Relaxed structures from a DFT study of gaseous MoOCl(OEt); name: chloro(ethoxo)oxomolybdenum

They can include metastable forms and fragments. An ion may have rearranged or come apart. Learned potentials proposed many of the starting structures.

The neutral form of MoOCl(OEt) (2 C, 1 Cl, 5 H, 1 Mo and 2 O atoms, triplet), relaxed in ωB97X-D3(BJ):
11
pbc="F F F"
Mo 1.708 -1.212 0.177
O 2.392 -0.833 -1.281
Cl 2.978 -2.439 1.634
C -0.735 1.094 -0.613
C -1.093 0.075 0.454
O 0.02 -0.724 0.811
H -0.384 0.596 -1.522
H -1.607 1.699 -0.871
H 0.054 1.762 -0.257
H -1.889 -0.59 0.104
H -1.445 0.571 1.363

The cation of MoOCl(OEt) (2 C, 1 Cl, 5 H, 1 Mo and 2 O atoms, charge +1, doublet), relaxed in ωB97X-D3(BJ):
11
pbc="F F F"
Mo 1.566 -1.15 1.087
O 2.457 -0.867 -0.25
Cl 1.509 -3.262 1.66
C -0.444 0.952 -0.998
C -1.007 0.424 0.296
O 0.03 -0.278 1.062
H -0.087 0.143 -1.639
H -1.24 1.475 -1.532
H 0.366 1.663 -0.821
H -1.802 -0.31 0.161
H -1.346 1.209 0.973

The anion of MoOCl(OEt) (2 C, 1 Cl, 5 H, 1 Mo and 2 O atoms, charge -1, doublet), relaxed in ωB97X-D3(BJ):
11
pbc="F F F"
Mo 1.737 -1.206 0.221
O 2.624 -0.49 -1.009
Cl 2.883 -2.292 1.965
C -0.805 1.014 -0.72
C -1.038 0.037 0.428
O -0.195 -1.07 0.359
H -0.954 0.509 -1.678
H -1.491 1.867 -0.658
H 0.225 1.38 -0.69
H -2.083 -0.313 0.397
H -0.903 0.565 1.385
